Relaxed surfaces of Hf2TiN2 (C2/m)

Miller indices refer to the conventional cell with roughly a = 10.1 Å, b = 4.6 Å, c = 6.2 Å, beta = 113.6°. A slab's termination, or an adsorbate's site, needn't be the most stable one. Unless it was free, the lattice is the bulk crystal's, which may come from another functional.

A (010) slab (16 Hf, 16 N and 8 Ti atoms), relaxed in RPBE:
40
Lattice="6.2264 0 0 -2.1221 9.2853 0 0 0 21.9863" pbc="T T F"
N 0.183 1.572 7.449
N 3.609 4.599 7.426
N 0.495 4.686 7.426
N 3.921 7.714 7.449
Ti 5.209 3.272 7.548
Ti -1.105 6.014 7.548
Hf 4.699 0.15 7.602
Hf 1.961 3.068 7.619
Hf 2.143 6.217 7.619
Hf -0.595 9.136 7.602
N 4.695 0.052 9.82
Ti 3.095 1.37 9.81
N 1.891 3.075 9.826
N 2.213 6.21 9.826
Ti 1.009 7.915 9.81
N -0.59 9.233 9.82
Hf 0.071 1.629 9.853
Hf 3.644 4.489 9.85
Hf 0.461 4.797 9.85
Hf 4.033 7.657 9.853
Hf 4.635 0.154 12.136
Hf 1.981 3.014 12.134
Hf 2.124 6.271 12.134
Hf -0.53 9.131 12.136
N 0.161 1.568 12.16
Ti 5.184 3.273 12.176
N 3.584 4.59 12.166
N 0.52 4.695 12.166
Ti -1.079 6.013 12.176
N 3.944 7.718 12.16
Ti 3.069 1.371 14.438
Hf 0.091 1.575 14.367
Hf 3.579 4.493 14.384
Hf 0.525 4.792 14.384
Hf 4.013 7.71 14.367
Ti 1.035 7.914 14.438
N 1.869 3.071 14.537
N 2.235 6.214 14.537
N 4.67 0.043 14.56
N -0.565 9.242 14.56

A (010) slab with H added as an adsorbate (1 H, 16 Hf, 16 N and 8 Ti atoms), relaxed in RPBE with the first 20 atoms held:
41
Lattice="6.2264 0 0 -2.1221 9.2853 0 0 0 21.9863" pbc="T T F"
N 0.183 1.572 6.199
N 3.609 4.599 6.176
N 0.495 4.686 6.176
N 3.921 7.714 6.199
Ti 5.209 3.272 6.298
Ti -1.105 6.014 6.298
Hf 4.699 0.15 6.352
Hf 1.961 3.068 6.369
Hf 2.143 6.217 6.369
Hf -0.595 9.136 6.352
N 4.695 0.052 8.57
Ti 3.095 1.37 8.56
Hf 0.071 1.629 8.603
N 1.891 3.075 8.576
Hf 3.644 4.489 8.6
Hf 0.461 4.797 8.6
N 2.213 6.21 8.576
Hf 4.033 7.657 8.603
Ti 1.009 7.915 8.56
N -0.59 9.233 8.57
Hf 4.631 0.155 10.875
N 0.164 1.571 10.909
Hf 1.986 3.01 10.875
Ti 5.185 3.27 10.943
N 3.573 4.595 10.939
N 0.532 4.69 10.939
Ti -1.081 6.015 10.943
Hf 2.119 6.275 10.875
N 3.94 7.714 10.909
Hf -0.526 9.13 10.875
Hf 0.098 1.564 13.101
Hf 4.007 7.721 13.101
Ti 3.065 1.373 13.176
Hf 3.614 4.487 13.171
Hf 0.49 4.798 13.171
Ti 1.04 7.912 13.176
N 4.669 0.048 13.303
N 1.871 3.074 13.277
N 2.233 6.211 13.277
N -0.565 9.237 13.303
H -1.061 4.644 14.468

A (010) slab with H added as an adsorbate (1 H, 16 Hf, 16 N and 8 Ti atoms), relaxed in RPBE with the first 20 atoms held:
41
Lattice="6.2264 0 0 -2.1221 9.2853 0 0 0 21.9863" pbc="T T F"
N 0.183 1.572 6.199
N 3.609 4.599 6.176
N 0.495 4.686 6.176
N 3.921 7.714 6.199
Ti 5.209 3.272 6.298
Ti -1.105 6.014 6.298
Hf 4.699 0.15 6.352
Hf 1.961 3.068 6.369
Hf 2.143 6.217 6.369
Hf -0.595 9.136 6.352
N 4.695 0.052 8.57
Ti 3.095 1.37 8.56
Hf 0.071 1.629 8.603
N 1.891 3.075 8.576
Hf 3.644 4.489 8.6
Hf 0.461 4.797 8.6
N 2.213 6.21 8.576
Hf 4.033 7.657 8.603
Ti 1.009 7.915 8.56
N -0.59 9.233 8.57
Hf 4.644 0.152 10.89
N 0.17 1.563 10.921
Hf 1.972 3.01 10.876
Ti 5.181 3.269 10.918
N 3.575 4.592 10.913
N 0.512 4.691 10.927
Ti -1.087 6.009 10.897
Hf 2.108 6.281 10.889
N 3.944 7.711 10.934
Hf -0.512 9.119 10.887
Hf 0.109 1.581 13.116
Hf 3.533 4.461 13.115
Hf 4.088 7.688 13.142
Ti 3.082 1.358 13.195
Hf 0.484 4.868 13.157
Ti 1.057 7.893 13.241
N 4.699 0.037 13.307
N 1.845 3.071 13.283
N 2.293 6.213 13.285
N -0.537 9.271 13.298
H -0.348 6.672 14.035
